Relaxed structures from a DFT study of interstitial F at the coincidence interface of NiAl(110) with O-terminated α-quartz SiO2(0001)

They can include metastable forms and reference structures, such as a clean host or a free molecule. Learned potentials proposed many of the starting structures, and made any amorphous part.

A periodic cell (Al92FNi92O96Si40), relaxed in r2SCAN with the first 54 atoms held:
321
Lattice="8.5906 0 0 0 20.2483 0 -0.2055 -1.1179 22.9978" pbc="T T T"
Al 0.323 1.729 0.011
Al 5.979 9.548 0.025
Al 0.394 13.598 -0.001
Ni 4.376 11.595 0.145
Ni 4.623 15.631 0.084
Ni 7.573 15.771 0.084
Al 6.074 5.73 0.183
Ni 1.766 19.882 0.2
Ni 4.412 19.917 0.238
Ni 7.407 20.069 0.189
Ni 7.306 3.6 0.286
Ni 2.131 4.267 0.263
Ni 1.568 7.398 0.301
Ni 7.726 11.599 0.334
Ni 4.506 3.777 0.377
Ni 7.671 7.635 0.387
Ni 3.167 9.546 0.438
Ni 1.755 11.624 0.533
O 2.204 10.683 20.132
Si 1.721 12.199 20.113
Si 6.151 -0.818 20.418
Si 1.805 7.101 20.401
Si 5.924 9.851 20.381
Si 6.051 14.707 20.443
Si 1.688 17.089 20.406
Si 5.831 4.633 20.533
Si 1.35 2.234 20.606
O 5.475 0.411 21.19
O 1.165 8.38 21.202
O 6.087 8.532 21.294
O 2.344 15.921 21.348
O 1.01 3.581 21.419
O 5.422 11.062 21.354
O 6.557 13.489 21.383
O 5.229 15.69 21.448
O 6.41 18.176 21.432
O 2.326 6.003 21.451
Al 2.36 9.73 21.535
O 0.728 17.831 21.503
O 6.87 3.853 21.569
O 1.46 12.817 21.64
O 1.416 0.973 21.668
O 4.889 5.296 21.715
Al -0.101 4.444 22.546
Al 3.287 5 22.596
Al 5.874 12.322 22.563
Al 5.809 16.915 22.613
Al 5.644 0.659 22.918
Al 0.334 8.46 22.94
Al 3.006 16.685 22.894
Al 0.069 16.781 22.876
Al 2.833 0.674 22.972
Al 2.891 12.56 22.989
Ni 1.487 14.754 22.977
Ni 4.702 13.735 1.818
Ni 4.664 17.793 1.838
Ni 7.376 17.816 1.771
Ni 7.43 13.738 1.919
Al 3.177 15.75 1.938
Ni 1.739 17.774 1.905
Ni 7.424 1.655 2.005
Al 0.366 3.658 2.033
Al 0.33 15.74 1.966
Al 6.061 15.764 1.974
Al 0.269 19.826 2.045
Ni 1.722 1.562 2.063
Ni 4.569 1.613 2.074
Ni 4.499 5.676 2.068
Ni 7.56 5.655 2.066
Al 3.2 7.737 2.056
Al 6.012 7.652 2.087
Ni 7.483 9.667 2.06
Al 6.047 11.711 2.066
Ni 1.76 13.711 2.092
Al 3.127 19.819 2.123
Al 6.005 19.867 2.061
Al 6.003 3.666 2.202
Ni 1.769 5.705 2.184
Ni 4.723 9.71 2.192
Al 3.272 11.691 2.249
Al 3.118 3.597 2.251
Al 0.375 7.704 2.268
Ni 1.697 9.725 2.316
Al 0.289 11.719 2.318
Ni 1.757 15.758 3.949
Al 0.269 17.776 3.919
Al 3.195 17.781 3.94
Al 6.035 13.754 4.037
Ni 4.627 15.782 3.973
Ni 7.462 15.757 3.996
Al 6.045 17.796 3.964
Al 0.283 1.6 4.089
Al 3.144 1.588 4.133
Al 6.039 1.603 4.108
Ni 7.499 3.625 4.107
Al 6.039 5.642 4.11
Al 0.321 5.652 4.147
Ni 4.612 7.653 4.08
Ni 7.448 7.655 4.112
Al 0.307 13.755 4.099
Al 3.227 13.754 4.065
Ni 1.688 19.815 4.071
Ni 4.608 19.812 4.065
Ni 7.459 19.819 4.066
Ni 1.685 3.62 4.178
Ni 4.594 3.619 4.169
Al 3.167 5.65 4.168
Ni 1.803 7.689 4.173
Al 0.296 9.707 4.223
Al 3.22 9.7 4.204
Al 6.071 9.692 4.162
Ni 1.788 11.722 4.243
Ni 4.668 11.716 4.219
Ni 7.425 11.747 4.211
Ni 1.726 17.808 5.876
Al 0.368 15.758 6.033
Al 3.148 15.773 6.021
Al 6.042 15.777 6.044
Ni 4.588 17.813 6.005
Ni 7.491 17.764 5.993
Ni 4.61 1.625 6.136
Ni 7.494 5.665 6.144
Al 6.037 7.662 6.134
Ni 1.786 13.724 6.131
Ni 4.616 13.77 6.127
Ni 7.475 13.762 6.133
Al 0.296 19.823 6.107
Al 3.142 19.84 6.072
Al 6.041 19.822 6.084
Ni 1.683 1.599 6.175
Ni 7.486 1.597 6.175
Al 0.305 3.642 6.211
Al 3.126 3.628 6.168
Al 6.074 3.619 6.174
Ni 4.615 5.619 6.156
Ni 1.719 5.683 6.188
Al 0.316 7.698 6.166
Al 3.205 7.677 6.162
Ni 1.765 9.732 6.23
Ni 4.645 9.695 6.22
Ni 7.463 9.716 6.18
Al 0.304 11.733 6.239
Al 3.235 11.729 6.234
Al 6.051 11.757 6.247
Al 0.37 17.793 7.945
Al 3.081 17.82 7.934
Ni 4.486 15.817 8.018
Ni 7.623 15.769 8.03
Al 6.045 17.775 7.995
Al 6.04 1.545 8.145
Al 3.155 1.601 8.098
Ni 4.549 3.62 8.138
Al 6.093 5.642 8.112
Ni 1.796 7.707 8.143
Ni 7.444 7.708 8.137
Al 0.393 13.735 8.127
Ni 4.55 19.806 8.05
Ni 7.481 19.817 8.136
Ni 1.726 -0.389 8.207
Al 0.29 1.603 8.235
Al 0.284 5.708 8.226
Al 3.162 5.656 8.153
Ni 4.617 7.667 8.163
Al 0.287 9.717 8.201
Al 3.223 9.7 8.204
Al 6.072 9.715 8.169
Al 3.24 13.74 8.195
Al 5.989 13.868 8.181
Ni 1.727 3.647 8.303
Ni 7.548 3.627 8.262
Ni 1.83 11.732 8.261
Ni 7.392 11.791 8.34
Ni 1.801 15.729 8.269
Ni 4.681 11.744 8.358
Ni 6.073 15.922 9.812
Ni 4.501 17.782 9.757
Ni 7.531 17.875 9.798
Ni 7.546 13.928 9.89
Ni 1.699 17.846 9.949
Ni 1.846 1.602 10.049
Ni 4.563 1.601 9.992
Ni 1.76 5.667 10.035
Ni 4.677 5.704 9.967
Ni 1.735 9.667 10.035
Ni 7.366 1.65 10.128
Al 5.972 3.612 10.073
Ni 7.41 5.594 10.149
Ni 0.311 7.641 10.063
Ni 7.424 9.634 10.103
Ni 4.71 9.664 10.05
Ni 1.803 13.667 10.089
Al 6.1 7.665 10.232
Ni 5.92 19.736 10.164
Al 0.157 -0.345 10.348
Al 0.338 11.738 10.284
Al 0.284 15.908 10.305
Al 3.292 -0.472 10.433
Al 3.169 7.67 10.418
Al 3.195 11.584 10.389
Al 3.289 15.824 10.352
Al 3.249 3.687 10.495
Al 0.395 3.582 10.605
Al 5.976 11.81 10.786
F 6.526 13.352 11.471
O 7.71 11.144 11.623
O 3.126 14.539 11.635
Al 5.996 17.574 11.634
O 4.342 12.232 11.737
O 0.222 15.38 12.003
Al 5.533 0.898 12.081
Al 0.952 7.969 12.215
Al 1.348 18.372 12.188
O 0.313 -0.41 12.313
O 3.629 4.145 12.273
O 0.646 4.155 12.315
Al 5.264 5.381 12.291
O 7.072 5.557 12.303
O 2.777 7.909 12.29
O 2.893 19.197 12.574
O 7.095 1.449 12.661
Si 3.828 13.506 12.694
O 4.617 17.178 12.664
O 7.24 17.415 12.846
O 0.495 9.357 13.128
O 4.437 1.715 13.151
Si 8.348 5.15 13.186
O 5.008 6.838 13.173
Si 8.153 10.642 13.152
Si 8.184 16.196 13.208
Si 8.266 0.656 13.392
Si 4.013 18.412 13.446
Si 4 3.172 13.526
O 4.986 14.272 13.547
Si 3.821 7.793 13.553
O 0.627 6.569 13.696
O 2.809 12.78 13.75
O 0.968 17.24 13.687
O 5.221 19.501 13.747
O 0.318 11.901 13.845
O 0.778 1.692 13.95
O 6.76 10.319 13.882
O 5.288 4.171 13.957
O 4.371 9.24 14.025
O 7.49 15.193 14.28
O 7.794 4.56 14.607
O 7.645 -0.182 14.655
O 2.916 3.08 14.716
Si 1.66 12.166 14.722
O 2.983 7.123 14.764
Si 6.035 14.593 14.752
O 3.297 17.871 14.803
Si 5.696 9.633 14.867
Si 6.149 -0.596 15.1
Si 1.809 17.352 15.135
Si 1.724 2.083 15.191
Si 6.315 4.388 15.233
Si 1.451 6.906 15.166
O 1.999 10.758 15.47
O 6.258 13.198 15.533
O 6.297 8.308 15.591
O 1.688 15.868 15.676
O 2.216 0.674 15.812
O 5.437 15.684 15.798
O 0.952 8.281 15.853
O 1.391 13.255 15.884
O 6.125 18.251 15.861
O 5.464 0.556 15.989
O 5.848 5.701 16.029
O 5.318 10.729 15.976
O 6.218 3.082 16.142
O 1.386 5.625 16.123
O 1.162 18.453 16.105
O 0.976 2.95 16.339
Si 1.54 9.644 16.564
Si 5.745 12.134 16.636
Si 6.063 7.161 16.703
Si 1.534 14.628 16.702
Si 5.743 16.956 16.751
Si 1.706 -0.451 16.855
Si 5.671 1.809 16.973
Si 1.231 4.346 17.111
O 2.841 9.256 17.433
O 4.413 12.644 17.385
O 0.36 10.224 17.507
O 4.249 2.19 17.642
O 7.396 7.057 17.622
O 4.768 7.491 17.599
O 2.864 14.703 17.612
O 0.177 14.792 17.561
O 4.391 17.212 17.614
O 0.454 0.108 17.683
O 6.943 11.928 17.679
O 7.04 16.743 17.695
O 2.979 -0.806 17.764
O 2.576 4.214 18.035
O -0.12 4.622 17.968
O 6.754 1.425 18.083
Si 3.869 8.54 18.444
Si 3.847 13.722 18.436
Si 8.057 11.129 18.514
Si 8.132 15.912 18.539
Si 3.869 18.392 18.603
Si 7.953 5.982 18.69
Si 8.043 0.752 18.761
Si 3.604 3.166 18.753
O 0.805 16.763 19.088
O 4.821 9.601 19.198
O 0.376 12.278 19.227
O 5.109 14.417 19.155
O 5.211 19.067 19.155
O 0.653 6.564 19.431
O 0.194 1.953 19.535
O 4.853 3.882 19.504
O 3.05 7.687 19.556
O 7.331 10.217 19.634
O 2.935 13.092 19.584
O 6.74 5.656 19.701
O 7.595 -0.401 19.789
O 2.775 2.321 19.848
O 2.964 17.91 19.844
O 7.417 15.331 19.852

A periodic cell (Al92FNi92O96Si40), relaxed in r2SCAN with the first 54 atoms held:
321
Lattice="8.5906 0 0 0 20.2483 0 -0.2055 -1.1179 22.9978" pbc="T T T"
Al 0.323 1.729 0.011
Al 5.979 9.548 0.025
Al 0.394 13.598 -0.001
Ni 4.376 11.595 0.145
Ni 4.623 15.631 0.084
Ni 7.573 15.771 0.084
Al 6.074 5.73 0.183
Ni 1.766 19.882 0.2
Ni 4.412 19.917 0.238
Ni 7.407 20.069 0.189
Ni 7.306 3.6 0.286
Ni 2.131 4.267 0.263
Ni 1.568 7.398 0.301
Ni 7.726 11.599 0.334
Ni 4.506 3.777 0.377
Ni 7.671 7.635 0.387
Ni 3.167 9.546 0.438
Ni 1.755 11.624 0.533
O 2.204 10.683 20.132
Si 1.721 12.199 20.113
Si 6.151 -0.818 20.418
Si 1.805 7.101 20.401
Si 5.924 9.851 20.381
Si 6.051 14.707 20.443
Si 1.688 17.089 20.406
Si 5.831 4.633 20.533
Si 1.35 2.234 20.606
O 5.475 0.411 21.19
O 1.165 8.38 21.202
O 6.087 8.532 21.294
O 2.344 15.921 21.348
O 1.01 3.581 21.419
O 5.422 11.062 21.354
O 6.557 13.489 21.383
O 5.229 15.69 21.448
O 6.41 18.176 21.432
O 2.326 6.003 21.451
Al 2.36 9.73 21.535
O 0.728 17.831 21.503
O 6.87 3.853 21.569
O 1.46 12.817 21.64
O 1.416 0.973 21.668
O 4.889 5.296 21.715
Al -0.101 4.444 22.546
Al 3.287 5 22.596
Al 5.874 12.322 22.563
Al 5.809 16.915 22.613
Al 5.644 0.659 22.918
Al 0.334 8.46 22.94
Al 3.006 16.685 22.894
Al 0.069 16.781 22.876
Al 2.833 0.674 22.972
Al 2.891 12.56 22.989
Ni 1.487 14.754 22.977
Ni 4.699 13.733 1.821
Ni 4.66 17.788 1.839
Ni 7.373 17.814 1.769
Ni 7.423 13.736 1.917
Al 3.173 15.745 1.939
Ni 1.735 17.767 1.905
Ni 7.423 1.65 2.007
Al 0.362 3.656 2.033
Al 0.325 15.735 1.968
Al 6.059 15.76 1.975
Al 0.268 19.82 2.047
Ni 1.719 1.559 2.065
Ni 4.567 1.608 2.076
Ni 4.496 5.673 2.068
Ni 7.554 5.654 2.068
Al 6.007 7.649 2.087
Al 3.197 7.734 2.057
Ni 7.479 9.663 2.06
Al 6.044 11.709 2.072
Ni 1.755 13.705 2.097
Al 3.124 19.813 2.124
Al 6.002 19.863 2.062
Al 3.116 3.592 2.25
Al 6.001 3.661 2.203
Ni 1.767 5.701 2.185
Ni 4.718 9.708 2.193
Al 0.372 7.699 2.268
Ni 1.692 9.722 2.313
Al 0.282 11.716 2.321
Al 3.269 11.688 2.251
Al 0.266 17.768 3.921
Al 3.183 17.772 3.943
Al 6.027 13.743 4.043
Ni 1.748 15.75 3.951
Ni 7.452 15.747 4.002
Ni 4.62 15.774 3.974
Al 6.037 17.788 3.962
Al 0.277 1.59 4.092
Al 3.14 1.579 4.136
Al 6.035 1.594 4.111
Ni 7.494 3.619 4.11
Al 0.319 5.642 4.146
Al 6.031 5.635 4.108
Ni 4.602 7.649 4.085
Ni 7.442 7.649 4.109
Al 0.293 13.747 4.11
Al 3.217 13.748 4.074
Ni 1.684 19.808 4.077
Ni 4.6 19.804 4.065
Ni 7.456 19.808 4.067
Ni 1.681 3.604 4.172
Ni 4.588 3.61 4.168
Al 3.161 5.64 4.171
Ni 1.801 7.678 4.173
Al 0.293 9.7 4.218
Al 3.21 9.693 4.205
Al 6.059 9.686 4.165
Ni 1.78 11.719 4.243
Ni 4.651 11.709 4.229
Ni 7.42 11.737 4.225
Ni 1.718 17.791 5.891
Al 0.35 15.746 6.038
Al 3.139 15.762 6.027
Al 6.027 15.76 6.045
Ni 4.574 17.801 6.001
Ni 7.482 17.758 5.985
Ni 4.604 1.611 6.14
Ni 7.487 5.649 6.137
Al 6.025 7.649 6.127
Ni 1.773 13.717 6.139
Ni 4.601 13.75 6.145
Al 0.29 19.808 6.113
Al 3.135 19.823 6.08
Al 6.032 19.811 6.083
Ni 1.679 1.584 6.178
Ni 7.479 1.582 6.18
Al 0.299 3.625 6.211
Al 3.119 3.612 6.168
Al 6.068 3.603 6.175
Ni 4.607 5.603 6.158
Ni 1.712 5.666 6.19
Al 0.314 7.681 6.16
Al 3.191 7.66 6.177
Ni 1.757 9.713 6.227
Ni 4.616 9.678 6.232
Ni 7.465 9.697 6.163
Al 3.196 11.712 6.247
Al 6.033 11.737 6.244
Ni 7.452 13.742 6.167
Al 0.306 11.722 6.252
Ni 4.484 15.796 8.029
Ni 7.582 15.767 8.02
Al 0.353 17.777 7.956
Al 3.081 17.801 7.956
Al 6.028 17.766 7.974
Al 3.148 1.581 8.103
Ni 4.542 3.598 8.139
Al 6.09 5.619 8.11
Ni 7.441 7.681 8.104
Al 6.086 9.693 8.146
Al 0.355 13.733 8.129
Ni 4.546 19.787 8.06
Ni 7.469 19.793 8.136
Al 6.036 1.524 8.151
Al 0.285 1.577 8.237
Al 3.155 5.638 8.154
Al 0.273 5.676 8.227
Ni 4.619 7.65 8.169
Ni 1.768 7.688 8.178
Al 0.275 9.71 8.184
Al 3.189 9.672 8.238
Al 3.209 13.732 8.19
Al 5.947 13.837 8.224
Ni 1.721 19.837 8.22
Ni 1.72 3.623 8.298
Ni 7.539 3.597 8.264
Ni 4.622 11.688 8.311
Ni 7.363 11.786 8.332
Ni 1.776 15.719 8.266
Ni 1.823 11.713 8.37
Ni 6.075 15.85 9.843
Ni 4.534 17.747 9.769
Ni 7.482 17.827 9.797
Ni 7.479 13.835 9.927
Ni 4.556 1.57 9.997
Ni 1.756 5.633 10.036
Ni 4.679 5.674 9.963
Ni 1.634 9.592 10.032
Ni 4.769 9.642 10.009
Ni 1.682 17.812 9.957
Ni 1.835 1.576 10.055
Ni 7.375 1.625 10.137
Al 5.961 3.573 10.076
Ni 0.257 7.566 10.072
Ni 7.455 9.605 10.096
Ni 1.751 13.711 10.05
Ni 7.394 5.531 10.157
Al 6.126 7.631 10.225
Ni 5.92 19.716 10.174
Al 0.134 -0.393 10.345
Al 0.252 11.819 10.276
Al 0.247 15.862 10.323
Al 3.296 -0.507 10.439
Al 3.174 7.627 10.391
Al 3.287 11.636 10.447
Al 3.281 15.802 10.361
Al 3.244 3.657 10.499
Al 0.395 3.558 10.621
Al 6.056 11.749 10.571
O 4.623 12.396 11.64
F 2.319 10.902 11.713
O 7.7 11.258 11.67
O 3.179 14.554 11.68
Al 6.015 17.517 11.664
O 0.196 15.35 12.032
Al 5.545 0.884 12.089
Al 0.94 7.97 12.203
O 2.783 7.964 12.246
Al 1.373 18.366 12.182
O 0.322 -0.429 12.314
O 3.642 4.136 12.27
O 0.65 4.153 12.324
Al 5.272 5.379 12.286
O 7.079 5.567 12.313
O 2.918 19.212 12.546
O 7.117 1.441 12.644
Si 3.985 13.545 12.679
O 4.615 17.179 12.683
O 7.234 17.382 12.905
O 4.988 6.844 13.142
O 0.432 9.344 13.105
O 4.464 1.718 13.16
Si 8.36 5.161 13.189
Si 8.195 10.696 13.168
Si 8.22 16.192 13.249
Si 8.287 0.653 13.384
Si 4.031 18.435 13.44
Si 4.02 3.174 13.527
Si 3.839 7.849 13.507
O 5.181 14.314 13.477
O 0.649 6.582 13.684
O 1.001 17.245 13.684
O 5.248 19.517 13.733
O 0.459 11.929 13.795
O 3.018 12.769 13.759
O 0.802 1.688 13.936
O 4.452 9.283 13.944
O 5.302 4.182 13.957
O 6.834 10.433 13.983
O 7.596 15.203 14.378
O 7.808 4.585 14.617
O 7.662 -0.167 14.657
O 2.935 3.085 14.715
O 2.989 7.226 14.737
Si 1.797 12.179 14.681
Si 6.116 14.614 14.78
O 3.307 17.935 14.806
Si 5.727 9.677 14.863
Si 6.164 -0.576 15.099
Si 1.831 17.382 15.138
Si 1.735 2.095 15.184
Si 6.326 4.411 15.236
Si 1.471 6.947 15.152
O 2.061 10.768 15.462
O 6.3 8.337 15.585
O 6.261 13.212 15.559
O 1.739 15.902 15.684
O 2.221 0.694 15.822
O 0.947 8.308 15.847
O 1.495 13.287 15.825
O 5.457 15.709 15.781
O 6.132 18.279 15.873
O 5.473 0.584 15.971
O 5.854 5.73 16.017
O 5.284 10.74 15.985
O 1.438 5.656 16.102
O 1.159 18.475 16.1
O 6.224 3.11 16.152
O 0.984 2.98 16.315
Si 1.552 9.669 16.553
Si 5.731 12.137 16.648
Si 6.065 7.189 16.696
Si 1.57 14.641 16.682
Si 5.757 16.973 16.75
Si 1.709 -0.435 16.858
Si 5.675 1.828 16.969
Si 1.248 4.376 17.087
O 2.831 9.262 17.445
O 4.399 12.651 17.39
O 0.366 10.262 17.483
O 0.197 14.788 17.526
O 4.25 2.201 17.636
O 7.39 7.084 17.627
O 4.765 7.506 17.589
O 2.872 14.725 17.629
O 4.402 17.217 17.61
O 0.459 0.122 17.689
O 6.925 11.926 17.694
O 7.056 16.74 17.686
O 2.982 -0.803 17.762
O -0.112 4.656 17.929
O 2.579 4.226 18.029
O 6.753 1.43 18.079
Si 3.865 8.545 18.445
Si 3.843 13.73 18.444
Si 8.055 11.133 18.513
Si 8.145 15.894 18.523
Si 3.871 18.393 18.601
Si 3.601 3.173 18.748
Si 7.951 5.996 18.68
Si 8.04 0.759 18.764
O 0.809 16.747 19.088
O 4.818 9.604 19.201
O 0.372 12.28 19.232
O 5.107 14.419 19.159
O 5.211 19.068 19.155
O 0.649 6.567 19.433
O 0.184 1.96 19.542
O 4.848 3.882 19.509
O 3.052 7.684 19.556
O 7.334 10.21 19.629
O 2.932 13.096 19.589
O 6.742 5.646 19.689
O 7.593 -0.399 19.786
O 2.768 2.322 19.836
O 7.42 15.311 19.831
O 2.962 17.91 19.839

A periodic cell (Al92FNi92O96Si40), relaxed in r2SCAN with the first 54 atoms held:
321
Lattice="8.5906 0 0 0 20.2483 0 -0.2055 -1.1179 22.9978" pbc="T T T"
Al 0.323 1.729 0.011
Al 5.979 9.548 0.025
Al 0.394 13.598 -0.001
Ni 4.376 11.595 0.145
Ni 4.623 15.631 0.084
Ni 7.573 15.771 0.084
Al 6.074 5.73 0.183
Ni 1.766 19.882 0.2
Ni 4.412 19.917 0.238
Ni 7.407 20.069 0.189
Ni 7.306 3.6 0.286
Ni 2.131 4.267 0.263
Ni 1.568 7.398 0.301
Ni 7.726 11.599 0.334
Ni 4.506 3.777 0.377
Ni 7.671 7.635 0.387
Ni 3.167 9.546 0.438
Ni 1.755 11.624 0.533
O 2.204 10.683 20.132
Si 1.721 12.199 20.113
Si 6.151 -0.818 20.418
Si 1.805 7.101 20.401
Si 5.924 9.851 20.381
Si 6.051 14.707 20.443
Si 1.688 17.089 20.406
Si 5.831 4.633 20.533
Si 1.35 2.234 20.606
O 5.475 0.411 21.19
O 1.165 8.38 21.202
O 6.087 8.532 21.294
O 2.344 15.921 21.348
O 1.01 3.581 21.419
O 5.422 11.062 21.354
O 6.557 13.489 21.383
O 5.229 15.69 21.448
O 6.41 18.176 21.432
O 2.326 6.003 21.451
Al 2.36 9.73 21.535
O 0.728 17.831 21.503
O 6.87 3.853 21.569
O 1.46 12.817 21.64
O 1.416 0.973 21.668
O 4.889 5.296 21.715
Al -0.101 4.444 22.546
Al 3.287 5 22.596
Al 5.874 12.322 22.563
Al 5.809 16.915 22.613
Al 5.644 0.659 22.918
Al 0.334 8.46 22.94
Al 3.006 16.685 22.894
Al 0.069 16.781 22.876
Al 2.833 0.674 22.972
Al 2.891 12.56 22.989
Ni 1.487 14.754 22.977
Ni 4.701 13.735 1.826
Ni 4.662 17.793 1.839
Ni 7.377 17.818 1.77
Ni 7.429 13.74 1.922
Al 3.176 15.75 1.941
Ni 1.738 17.773 1.903
Ni 7.426 1.653 2.007
Al 0.366 3.66 2.034
Al 0.329 15.741 1.969
Al 6.061 15.765 1.976
Al 0.271 19.826 2.046
Ni 1.723 1.564 2.063
Ni 4.568 1.612 2.073
Ni 4.505 5.675 2.074
Ni 7.557 5.656 2.069
Al 3.206 7.737 2.056
Al 6.015 7.652 2.088
Ni 7.485 9.666 2.054
Al 6.05 11.715 2.063
Ni 1.759 13.711 2.095
Al 3.126 19.819 2.123
Al 6.004 19.868 2.061
Al 6.004 3.665 2.204
Ni 1.773 5.707 2.187
Ni 4.729 9.712 2.183
Al 3.272 11.694 2.244
Al 3.12 3.599 2.251
Al 0.374 7.702 2.271
Ni 1.696 9.725 2.313
Al 0.287 11.723 2.318
Al 0.274 17.779 3.92
Al 3.188 17.782 3.942
Al 6.038 13.764 4.046
Ni 1.756 15.756 3.957
Ni 4.626 15.789 3.978
Ni 7.461 15.763 4.002
Al 6.044 17.8 3.963
Al 0.287 1.605 4.091
Al 3.144 1.592 4.136
Al 6.039 1.604 4.108
Ni 7.5 3.626 4.108
Al 6.04 5.643 4.119
Al 0.321 5.656 4.149
Ni 4.621 7.659 4.088
Ni 7.443 7.658 4.118
Al 0.303 13.758 4.109
Al 3.227 13.759 4.073
Ni 1.69 19.821 4.077
Ni 4.602 19.813 4.064
Ni 7.463 19.823 4.065
Ni 1.69 3.63 4.18
Ni 4.596 3.617 4.168
Al 3.176 5.653 4.173
Ni 1.813 7.692 4.174
Al 0.29 9.71 4.213
Al 3.235 9.704 4.189
Al 6.071 9.698 4.157
Ni 1.792 11.721 4.232
Ni 4.673 11.733 4.204
Ni 7.421 11.757 4.211
Ni 1.727 17.81 5.889
Al 0.362 15.763 6.041
Al 3.146 15.775 6.033
Al 6.04 15.779 6.046
Ni 4.575 17.816 6.001
Ni 7.497 17.777 5.984
Ni 4.609 1.628 6.137
Ni 1.786 13.732 6.139
Ni 4.62 13.771 6.148
Al 0.299 19.826 6.112
Al 3.14 19.841 6.082
Al 6.039 19.826 6.078
Ni 1.687 1.607 6.183
Ni 7.487 1.6 6.171
Al 0.306 3.646 6.21
Al 3.131 3.63 6.171
Al 6.075 3.62 6.176
Ni 4.623 5.622 6.177
Ni 1.729 5.687 6.181
Ni 7.491 5.671 6.154
Al 0.311 7.698 6.157
Al 3.234 7.677 6.169
Al 6.037 7.669 6.161
Ni 1.787 9.724 6.183
Ni 4.652 9.701 6.221
Ni 7.454 9.715 6.166
Al 0.312 11.743 6.218
Al 3.228 11.734 6.219
Al 6.054 11.758 6.242
Ni 7.467 13.764 6.173
Ni 4.494 15.812 8.029
Ni 7.6 15.781 8.027
Al 0.361 17.794 7.958
Al 3.087 17.817 7.96
Al 6.039 17.779 7.963
Al 6.041 1.55 8.138
Al 3.159 1.595 8.107
Ni 4.55 3.622 8.146
Al 6.101 5.638 8.125
Ni 1.803 7.703 8.096
Al 0.345 9.721 8.122
Al 0.381 13.756 8.14
Ni 4.559 19.803 8.054
Ni 7.472 19.811 8.131
Ni 1.725 -0.397 8.223
Al 0.289 1.592 8.232
Al 0.294 5.708 8.216
Al 3.159 5.652 8.162
Ni 7.45 7.719 8.173
Al 3.204 9.704 8.193
Al 6.089 9.724 8.192
Ni 1.801 11.753 8.249
Al 3.23 13.743 8.198
Al 5.975 13.852 8.231
Ni 1.725 3.63 8.295
Ni 7.554 3.625 8.265
Ni 4.628 7.679 8.253
Ni 4.659 11.713 8.301
Ni 7.437 11.799 8.316
Ni 1.791 15.732 8.288
Ni 6.082 15.852 9.847
Ni 4.559 17.769 9.762
Ni 7.474 17.842 9.795
Ni 7.513 13.842 9.939
Ni 4.576 1.585 9.992
Ni 1.743 5.595 10.039
Ni 4.679 5.7 9.975
Ni 7.644 9.648 9.993
Ni 1.711 9.737 10.037
Ni 4.641 9.722 10.031
Ni 1.683 17.832 9.959
Ni 1.837 1.583 10.055
Ni 7.367 1.64 10.117
Al 5.979 3.608 10.082
Ni 0.372 7.618 10.056
Ni 1.793 13.691 10.104
Ni 7.443 5.58 10.15
Ni 5.929 19.737 10.175
Al 6.172 7.629 10.291
Al 3.245 11.668 10.341
Al 0.31 11.8 10.324
Al 0.252 15.891 10.322
Al 3.3 -0.493 10.427
Al 0.123 -0.375 10.355
Al 3.055 7.634 10.382
Al 3.297 15.836 10.361
Al 3.255 3.657 10.498
Al 6.053 11.867 10.536
Al 0.39 3.55 10.636
F 5.698 8.698 11.608
O 4.567 12.378 11.624
O 7.573 11.241 11.653
O 3.151 14.565 11.659
Al 6.007 17.526 11.665
O 0.189 15.353 12.022
Al 5.545 0.876 12.095
Al 0.958 8.003 12.213
Al 1.361 18.376 12.189
O 0.306 -0.42 12.32
O 3.635 4.112 12.273
O 0.623 4.179 12.328
Al 5.245 5.354 12.305
O 7.055 5.608 12.312
O 2.796 7.958 12.269
O 2.906 19.208 12.564
O 7.088 1.443 12.702
Si 3.937 13.532 12.657
O 4.602 17.173 12.674
O 7.221 17.38 12.906
O 4.409 1.676 13.137
O 0.44 9.405 13.064
Si 8.125 10.708 13.144
Si 8.333 5.191 13.19
Si 8.202 16.185 13.244
O 4.904 6.713 13.281
Si 8.272 0.649 13.407
Si 4.021 18.424 13.445
Si 4.009 3.14 13.525
O 5.12 14.291 13.484
Si 3.824 7.813 13.552
O 0.617 6.611 13.692
O 0.405 11.948 13.747
O 2.949 12.724 13.695
O 0.985 17.239 13.684
O 5.245 19.497 13.74
O 0.793 1.684 13.948
O 5.316 4.109 13.951
O 4.43 9.247 14.001
O 6.817 10.411 14.019
O 7.559 15.179 14.349
O 7.79 4.604 14.616
O 7.664 -0.192 14.674
O 2.933 3.074 14.722
Si 1.737 12.172 14.655
O 2.928 7.267 14.784
Si 6.083 14.591 14.769
O 3.301 17.91 14.809
Si 5.717 9.642 14.893
Si 6.161 -0.595 15.106
Si 1.818 17.375 15.137
Si 1.729 2.091 15.192
Si 6.314 4.387 15.237
Si 1.417 6.96 15.175
O 2.002 10.764 15.437
O 6.234 13.183 15.54
O 6.306 8.296 15.588
O 1.713 15.897 15.686
O 2.219 0.69 15.829
O 1.472 13.289 15.796
O 5.445 15.686 15.784
O 0.882 8.318 15.87
O 6.122 18.258 15.877
O 5.469 0.567 15.976
O 5.82 5.689 16.036
O 5.292 10.702 16.028
O 1.392 5.661 16.117
O 1.155 18.472 16.099
O 6.249 3.085 16.159
O 0.977 2.977 16.32
Si 1.526 9.671 16.553
Si 6.049 7.154 16.699
Si 5.727 12.121 16.653
Si 1.561 14.63 16.675
Si 5.753 16.95 16.752
Si 1.712 -0.444 16.861
Si 5.679 1.812 16.972
Si 1.238 4.371 17.096
O 2.82 9.266 17.43
O 4.395 12.637 17.395
O 0.363 10.28 17.496
O 0.199 14.768 17.537
O 4.256 2.198 17.636
O 7.38 7.051 17.622
O 4.754 7.504 17.587
O 2.873 14.706 17.608
O 4.407 17.196 17.624
O 0.47 0.111 17.705
O 6.927 11.95 17.701
O 7.061 16.719 17.676
O 2.993 -0.82 17.751
O 2.583 4.226 18.019
O -0.11 4.633 17.96
O 6.752 1.407 18.085
Si 3.857 8.551 18.436
Si 3.843 13.725 18.44
Si 8.049 11.148 18.52
Si 8.149 15.884 18.524
Si 3.876 18.383 18.602
Si 3.603 3.174 18.744
Si 7.951 5.984 18.688
Si 8.045 0.75 18.77
O 0.812 16.741 19.087
O 4.815 9.602 19.2
O 0.367 12.289 19.243
O 5.106 14.417 19.158
O 5.214 19.063 19.154
O 0.647 6.57 19.433
O 0.181 1.957 19.547
O 4.849 3.884 19.506
O 3.044 7.692 19.551
O 7.33 10.216 19.63
O 2.928 13.101 19.588
O 6.743 5.652 19.703
O 7.598 -0.406 19.795
O 2.766 2.325 19.832
O 7.42 15.311 19.834
O 2.961 17.912 19.84
